Relaxed structures from a DFT study of Zr in place of Hf at the 180° domain wall on (100) in polar orthorhombic (Pca21) HfO2

They can include metastable forms and reference structures, such as a clean host or a free molecule. Learned potentials proposed many of the starting structures, and made any amorphous part.

The defect with the wall at one place (Hf63O128Zr), relaxed in r2SCAN+rVV10:
192
Lattice="5.0433 5.0175 0 -5.0433 5.0175 0 0.0001 -0.3324 41.897" pbc="T T T"
O -1.276 3.878 0.12
O 3.767 3.878 0.12
O -3.838 6.071 0.492
O 1.205 6.071 0.493
Hf -0.193 2.419 1.145
Hf -0.193 7.437 1.145
Hf -2.677 4.744 1.475
Hf 2.366 4.744 1.475
O -1.021 5.839 2.097
O 4.022 5.839 2.097
O 1.084 3.398 2.497
O 1.084 8.416 2.497
O -1.441 3.419 2.73
O -1.441 8.436 2.73
O -3.465 5.785 3.198
O 1.578 5.785 3.198
Hf -0.196 4.793 3.763
Hf 4.847 4.793 3.763
Hf 2.336 2.428 4.095
Hf 2.336 7.446 4.095
O -0.904 1.453 4.656
O -0.904 6.471 4.656
O 1.08 3.812 5.132
O 1.08 8.83 5.132
O -1.446 3.818 5.333
O 3.597 3.818 5.333
O -3.418 6.48 5.846
O 1.626 6.48 5.846
Hf -0.185 2.466 6.382
Hf -0.185 7.484 6.382
Hf -2.702 4.796 6.715
Hf 2.341 4.796 6.715
O -0.886 5.789 7.247
O 4.158 5.789 7.247
O 1.081 3.442 7.766
O 1.081 8.459 7.766
O -1.439 3.439 7.947
O -1.439 8.457 7.947
O -3.398 5.797 8.472
O 1.646 5.797 8.472
Hf -0.184 4.82 8.996
Hf 4.86 4.82 8.996
Hf 2.339 2.48 9.335
Hf 2.339 7.498 9.335
O -0.873 1.506 9.858
O -0.873 6.523 9.858
O -3.96 3.86 10.385
O 1.083 3.86 10.385
O -1.442 3.861 10.559
O 3.602 3.861 10.559
O -3.397 6.531 11.092
O 1.646 6.531 11.092
Hf -0.18 2.503 11.612
Hf -0.18 7.521 11.612
Hf -2.701 4.833 11.951
Hf 2.342 4.833 11.951
O -0.876 0.806 12.471
O -0.875 5.823 12.471
O 1.081 3.475 13.004
O 1.08 8.493 13.004
O -1.438 3.476 13.178
O -1.438 8.494 13.178
O -3.394 5.83 13.705
O 1.65 5.83 13.705
Hf -0.182 4.856 14.229
Hf 4.862 4.856 14.228
Hf 2.339 2.517 14.567
Hf 2.339 7.534 14.567
O -0.875 1.539 15.091
O -0.875 6.557 15.091
O -3.959 3.897 15.616
O 1.084 3.897 15.617
O -1.439 3.894 15.797
O 3.604 3.894 15.798
O 1.637 1.547 16.315
O 1.638 6.565 16.316
Hf -0.179 2.54 16.848
Hf -0.178 7.558 16.849
Hf -2.705 4.871 17.181
Hf 2.338 4.871 17.182
O -0.896 0.857 17.718
O -0.894 5.873 17.716
O 1.078 3.518 18.23
O 1.078 8.536 18.229
O -1.439 3.525 18.431
O 3.604 3.523 18.433
O -3.425 5.885 18.906
O 1.618 5.884 18.906
Hf -0.183 4.906 19.468
Hf 4.861 4.908 19.47
Hf -2.712 2.544 19.799
Hf 2.326 2.543 19.802
O -0.936 1.554 20.365
O -0.951 6.559 20.364
O -3.954 3.921 20.83
O 1.082 3.919 20.836
O -1.436 3.937 21.071
O 3.606 3.941 21.066
O 1.502 1.501 21.469
O 1.515 6.513 21.459
Hf -0.154 2.593 22.093
Zr -0.149 7.596 22.102
Hf -2.718 4.918 22.419
Hf 2.335 4.914 22.423
O -1.321 1.27 23.075
O -1.332 6.282 23.083
O 1.245 3.467 23.449
O 1.252 8.492 23.456
O -1.252 3.729 23.685
O 3.784 3.731 23.695
O 1.294 5.935 24.046
O -3.749 5.932 24.055
Hf -2.34 2.275 24.71
Hf -2.346 7.29 24.714
Hf 0.144 4.601 25.039
Hf 0.145 9.619 25.043
O -1.514 5.692 25.663
O 3.527 5.693 25.662
O 1.425 3.256 26.064
O 1.426 8.271 26.064
O -1.093 3.274 26.297
O -1.094 8.292 26.301
O -4.11 5.643 26.763
O 0.933 5.643 26.761
Hf -2.336 4.648 27.33
Hf 2.706 4.649 27.33
Hf 0.174 2.284 27.662
Hf 0.175 7.302 27.661
O -1.627 6.324 28.224
O 3.417 6.325 28.223
O -3.612 3.668 28.698
O 1.431 3.668 28.698
O -1.086 3.673 28.902
O -1.086 8.691 28.903
O 0.888 1.317 29.411
O 0.889 6.334 29.411
Hf -2.346 2.321 29.95
Hf -2.346 7.339 29.95
Hf -4.872 4.651 30.282
Hf 0.172 4.651 30.283
O -1.641 5.647 30.816
O 3.401 5.647 30.816
O 1.432 3.297 31.331
O 1.432 8.315 31.331
O -1.092 3.296 31.518
O -1.092 8.314 31.518
O 0.872 0.637 32.035
O 0.872 5.654 32.035
Hf -2.346 4.676 32.565
Hf 2.697 4.676 32.565
Hf 0.176 2.334 32.902
Hf 0.176 7.352 32.902
O -1.649 6.374 33.431
O 3.395 6.374 33.431
O -3.612 3.714 33.949
O 1.431 3.714 33.949
O -1.089 3.713 34.136
O 3.955 3.713 34.136
O 0.881 1.364 34.651
O 0.881 6.381 34.65
Hf -2.349 2.359 35.185
Hf -2.349 7.376 35.185
Hf -4.866 4.689 35.517
Hf 0.178 4.689 35.517
O -1.631 5.694 36.055
O 3.412 5.694 36.055
O -3.605 3.337 36.565
O 1.438 3.337 36.565
O -1.088 3.343 36.769
O -1.088 8.361 36.769
O 0.898 0.685 37.243
O 0.898 5.703 37.243
Hf -2.344 4.727 37.806
Hf 2.699 4.727 37.806
Hf 0.189 2.361 38.137
Hf 0.188 7.379 38.137
O -1.585 1.369 38.703
O -1.585 6.387 38.702
O -3.61 3.736 39.169
O 1.433 3.736 39.169
O -1.091 3.757 39.403
O 3.952 3.757 39.404
O 1.014 1.316 39.803
O 1.014 6.333 39.803
Hf -2.374 2.411 40.425
Hf 2.669 2.411 40.425
Hf -4.858 4.735 40.756
Hf 0.185 4.735 40.756
O -1.213 1.084 41.408
O -1.213 6.102 41.408
O 1.268 3.277 41.78
O 1.268 8.295 41.78

The defect with the wall at one place (Hf63O128Zr), relaxed in r2SCAN+rVV10:
192
Lattice="5.0433 5.0175 0 -5.0433 5.0175 0 0.0001 -0.3324 41.897" pbc="T T T"
O -1.274 3.876 0.118
O 3.77 3.876 0.118
O -3.835 6.06 0.505
O 1.208 6.06 0.505
Hf -0.209 2.391 1.142
Hf -0.21 7.409 1.142
Hf -2.689 4.706 1.48
Hf 2.354 4.706 1.48
O -1.024 5.795 2.097
O 4.02 5.795 2.097
O 1.078 3.339 2.499
O 1.078 8.357 2.499
O -1.453 3.365 2.726
O -1.453 8.383 2.726
O -3.474 5.716 3.206
O 1.569 5.716 3.206
Hf -0.201 4.718 3.763
Hf -0.201 9.735 3.763
Hf 2.332 2.355 4.096
Hf 2.332 7.373 4.096
O -0.915 1.368 4.656
O -0.915 6.385 4.656
O 1.069 3.719 5.135
O 1.069 8.737 5.135
O -1.451 3.725 5.333
O 3.592 3.725 5.333
O -3.419 6.38 5.846
O 1.624 6.38 5.846
Hf -0.196 2.352 6.383
Hf -0.196 7.369 6.383
Hf -2.713 4.687 6.715
Hf 2.331 4.687 6.715
O -0.887 5.665 7.247
O 4.156 5.665 7.247
O 1.077 3.311 7.765
O 1.077 8.328 7.765
O -1.449 3.308 7.944
O -1.449 8.325 7.944
O -3.408 5.658 8.473
O 1.635 5.658 8.473
Hf -0.188 4.667 8.996
Hf -0.188 9.684 8.996
Hf 2.335 2.335 9.335
Hf 2.335 7.352 9.335
O -0.883 1.347 9.855
O -0.883 6.364 9.855
O 1.073 3.693 10.387
O 1.073 8.71 10.387
O -1.446 3.694 10.558
O 3.598 3.694 10.558
O -3.398 6.356 11.091
O 1.645 6.356 11.091
Hf -0.189 2.314 11.611
Hf -0.189 7.331 11.611
Hf -2.71 4.651 11.95
Hf 2.333 4.65 11.95
O -0.875 5.624 12.47
O 4.168 5.624 12.47
O 1.077 3.27 13.003
O 1.077 8.287 13.003
O -1.448 3.27 13.172
O -1.447 8.288 13.172
O -3.401 5.616 13.708
O 1.642 5.616 13.708
Hf -0.185 4.628 14.226
Hf -0.185 9.645 14.226
Hf 2.337 2.298 14.565
Hf 2.336 7.316 14.565
O -0.879 1.309 15.084
O -0.88 6.327 15.084
O 1.075 3.656 15.619
O 1.075 8.674 15.619
O -1.444 3.654 15.79
O 3.6 3.655 15.791
O -3.398 6.319 16.319
O 1.646 6.319 16.319
Hf -0.187 2.275 16.841
Hf -0.187 7.292 16.842
Hf -2.709 4.615 17.181
Hf 2.334 4.614 17.181
O -0.878 5.589 17.702
O 4.163 5.591 17.704
O 1.079 3.232 18.231
O 1.079 8.251 18.23
O -1.444 3.235 18.41
O -1.445 8.252 18.41
O -3.411 5.584 18.928
O 1.633 5.582 18.93
Hf -0.183 4.587 19.461
Hf -0.183 9.607 19.461
Hf 2.331 2.261 19.795
Hf 2.336 7.278 19.794
O -0.891 1.26 20.329
O -0.905 6.269 20.325
O 1.071 3.614 20.847
O 1.077 8.634 20.841
O -1.444 3.605 21.049
O 3.595 3.611 21.042
O -3.425 6.267 21.525
O 1.628 6.262 21.517
Hf -0.189 2.222 22.086
Zr -0.19 7.231 22.092
Hf -2.726 4.585 22.416
Hf 2.324 4.586 22.42
O -0.955 5.566 22.985
O 4.098 5.577 22.98
O 1.077 3.215 23.452
O 1.081 8.24 23.457
O -1.441 3.185 23.687
O -1.447 8.218 23.696
O -3.548 5.639 24.084
O 1.486 5.641 24.079
Hf -0.16 4.531 24.71
Hf -0.157 9.559 24.711
Hf 2.325 2.213 25.042
Hf 2.323 7.231 25.04
O -1.321 5.862 25.689
O 3.719 5.864 25.689
O -3.799 3.673 26.066
O 1.243 3.673 26.065
O -1.255 3.402 26.303
O -1.254 8.421 26.306
O 1.305 1.209 26.675
O 1.306 6.228 26.675
Hf -2.337 4.862 27.327
Hf 2.706 4.862 27.328
Hf 0.148 2.538 27.659
Hf 0.148 7.556 27.658
O -1.506 1.441 28.279
O -1.508 6.459 28.279
O -3.612 3.883 28.68
O 1.431 3.883 28.679
O -1.088 3.861 28.916
O 3.955 3.861 28.917
O 0.939 1.495 29.381
O 0.939 6.512 29.381
Hf -2.331 2.486 29.947
Hf 2.712 2.486 29.947
Hf -4.862 4.852 30.278
Hf 0.181 4.852 30.278
O -1.618 5.83 30.841
O 3.425 5.83 30.841
O -3.606 3.469 31.314
O 1.438 3.469 31.314
O -1.079 3.464 31.521
O -1.079 8.481 31.522
O 0.898 0.802 32.026
O 0.897 5.82 32.026
Hf -2.339 4.815 32.567
Hf 2.704 4.815 32.567
Hf 0.179 2.482 32.899
Hf 0.179 7.5 32.899
O -1.63 1.485 33.437
O -1.63 6.503 33.437
O -3.605 3.837 33.945
O 1.439 3.837 33.945
O -1.086 3.837 34.14
O 3.957 3.837 34.14
O 0.888 1.478 34.646
O 0.888 6.495 34.646
Hf -2.338 2.46 35.186
Hf 2.705 2.46 35.186
Hf -4.856 4.798 35.516
Hf 0.187 4.798 35.516
O -1.627 5.789 36.058
O 3.416 5.789 36.058
O -3.601 3.426 36.562
O 1.443 3.427 36.562
O -1.077 3.43 36.768
O -1.077 8.448 36.768
O 0.911 0.766 37.242
O 0.911 5.784 37.242
Hf -2.34 4.794 37.806
Hf 2.704 4.794 37.806
Hf 0.192 2.431 38.137
Hf 0.192 7.448 38.137
O -1.575 1.432 38.696
O -1.575 6.449 38.696
O -3.598 3.782 39.173
O 1.445 3.782 39.173
O -1.086 3.809 39.403
O 3.957 3.809 39.403
O 1.017 1.353 39.803
O 1.017 6.37 39.803
Hf -2.362 2.442 40.421
Hf 2.681 2.442 40.421
Hf -4.842 4.757 40.759
Hf 0.202 4.757 40.759
O -1.215 1.089 41.396
O -1.216 6.106 41.396
O 1.266 3.273 41.783
O 1.266 8.29 41.783

The defect with the wall at one place (Hf63O128Zr), relaxed in r2SCAN+rVV10:
192
Lattice="5.0433 5.0175 0 -5.0433 5.0175 0 0.0001 -0.3324 41.897" pbc="T T T"
O -1.279 3.882 0.12
O 3.765 3.882 0.121
O -3.84 6.076 0.492
O 1.204 6.076 0.492
Hf -0.195 2.424 1.145
Hf -0.195 7.442 1.145
Hf -2.679 4.749 1.474
Hf 2.364 4.749 1.474
O -1.023 5.844 2.097
O 4.02 5.844 2.097
O 1.081 3.404 2.496
O 1.081 8.421 2.496
O -1.443 3.424 2.73
O -1.443 8.441 2.73
O -3.468 5.791 3.198
O 1.576 5.791 3.198
Hf -0.199 4.799 3.763
Hf 4.844 4.799 3.763
Hf 2.334 2.433 4.095
Hf 2.334 7.451 4.095
O -0.907 1.458 4.656
O -0.907 6.476 4.656
O 1.077 3.818 5.132
O 1.077 8.835 5.132
O -1.449 3.824 5.333
O 3.594 3.824 5.333
O -3.42 6.485 5.846
O 1.623 6.485 5.846
Hf -0.189 2.472 6.382
Hf -0.189 7.489 6.382
Hf -2.705 4.801 6.715
Hf 2.338 4.801 6.715
O -0.889 5.794 7.246
O 4.155 5.794 7.246
O 1.077 3.447 7.766
O 1.077 8.465 7.766
O -1.442 3.444 7.946
O -1.442 8.462 7.946
O -3.4 5.802 8.472
O 1.643 5.802 8.472
Hf -0.187 4.825 8.996
Hf 4.856 4.825 8.996
Hf 2.336 2.486 9.335
Hf 2.336 7.504 9.335
O -0.875 1.513 9.857
O -0.875 6.53 9.857
O -3.964 3.866 10.386
O 1.079 3.866 10.386
O -1.445 3.868 10.557
O 3.598 3.868 10.557
O -3.399 6.538 11.092
O 1.644 6.538 11.092
Hf -0.183 2.51 11.611
Hf -0.183 7.527 11.611
Hf -2.704 4.839 11.951
Hf 2.339 4.839 11.951
O -0.876 0.809 12.469
O -0.876 5.827 12.469
O 1.077 3.481 13.005
O 1.077 8.498 13.005
O -1.442 3.481 13.173
O 3.601 3.481 13.173
O -3.393 5.834 13.708
O 1.651 5.834 13.708
Hf -0.185 4.861 14.226
Hf 4.858 4.861 14.226
Hf 2.336 2.524 14.566
Hf 2.336 7.542 14.566
O -0.871 1.551 15.085
O -0.871 6.569 15.084
O -3.964 3.905 15.619
O 1.08 3.905 15.62
O -1.445 3.904 15.787
O 3.598 3.905 15.787
O 1.646 1.559 16.323
O 1.646 6.576 16.324
Hf -0.182 2.546 16.842
Hf -0.182 7.564 16.843
Hf -2.704 4.877 17.181
Hf 2.339 4.876 17.182
O -0.878 0.848 17.7
O -0.875 5.863 17.698
O 1.077 3.518 18.236
O 1.077 8.536 18.235
O -1.441 3.519 18.406
O 3.601 3.518 18.407
O -3.397 5.875 18.934
O 1.647 5.873 18.936
Hf -0.185 4.897 19.458
Hf 4.859 4.899 19.458
Hf -2.705 2.56 19.797
Hf 2.333 2.561 19.797
O -0.87 1.587 20.319
O -0.884 6.596 20.315
O -3.958 3.946 20.844
O 1.079 3.943 20.851
O -1.443 3.938 21.031
O 3.596 3.945 21.024
O 1.648 6.608 21.544
O 1.638 1.595 21.551
Hf -0.183 2.585 22.081
Zr -0.187 7.596 22.087
Hf -2.714 4.912 22.413
Hf 2.334 4.913 22.417
O -0.897 0.9 22.951
O -0.906 5.906 22.951
O 1.07 3.564 23.466
O 1.074 8.589 23.471
O -1.447 3.563 23.667
O 3.591 3.578 23.677
O -3.43 5.932 24.141
O 1.604 5.935 24.136
Hf -0.191 4.948 24.706
Hf 4.856 4.957 24.707
Hf -2.724 2.588 25.037
Hf 2.32 2.588 25.039
O -0.95 1.596 25.603
O -0.948 6.612 25.599
O -3.966 3.962 26.07
O 1.077 3.962 26.07
O -1.442 3.983 26.304
O 3.602 3.982 26.308
O 1.494 1.541 26.703
O 1.496 6.558 26.703
Hf -0.16 2.637 27.327
Hf -0.159 7.654 27.326
Hf -2.72 4.962 27.657
Hf 2.325 4.962 27.657
O -1.32 1.31 28.309
O -1.321 6.328 28.307
O 1.241 3.503 28.68
O 1.241 8.521 28.68
O -1.258 3.772 28.92
O 3.785 3.771 28.921
O -3.738 5.964 29.29
O 1.306 5.965 29.29
Hf -2.341 2.313 29.944
Hf -2.341 7.331 29.944
Hf -4.899 4.638 30.273
Hf 0.145 4.638 30.273
O -1.508 5.737 30.897
O 3.535 5.737 30.897
O 1.427 3.293 31.293
O 1.426 8.311 31.293
O -1.093 3.317 31.534
O -1.093 8.334 31.534
O -4.105 5.682 31.992
O 0.938 5.682 31.992
Hf -2.336 4.69 32.563
Hf 2.707 4.69 32.563
Hf 0.176 2.321 32.892
Hf 0.176 7.338 32.892
O -1.618 6.359 33.461
O 3.425 6.359 33.462
O -3.612 3.705 33.925
O 1.431 3.705 33.925
O -1.087 3.709 34.143
O 3.956 3.709 34.143
O 0.901 1.351 34.633
O 0.901 6.368 34.633
Hf -2.346 2.361 35.186
Hf -2.346 7.379 35.186
Hf -4.868 4.692 35.512
Hf 0.176 4.692 35.512
O -1.621 5.702 36.064
O 3.423 5.702 36.064
O -3.609 3.344 36.555
O 1.435 3.344 36.555
O -1.091 3.348 36.773
O -1.091 8.365 36.773
O 0.904 0.695 37.236
O 0.904 5.712 37.236
Hf -2.345 4.732 37.806
Hf 2.698 4.732 37.806
Hf 0.186 2.363 38.135
Hf 0.186 7.381 38.135
O -1.583 1.371 38.706
O -1.583 6.388 38.706
O -3.613 3.736 39.164
O 1.43 3.736 39.164
O -1.094 3.76 39.405
O 3.949 3.76 39.405
O 1.014 1.317 39.8
O 1.014 6.334 39.8
Hf -2.376 2.414 40.425
Hf 2.667 2.414 40.426
Hf -4.861 4.74 40.755
Hf 0.182 4.74 40.755
O -1.214 1.089 41.408
O -1.214 6.106 41.408
O 1.265 3.282 41.778
O 1.265 8.3 41.778
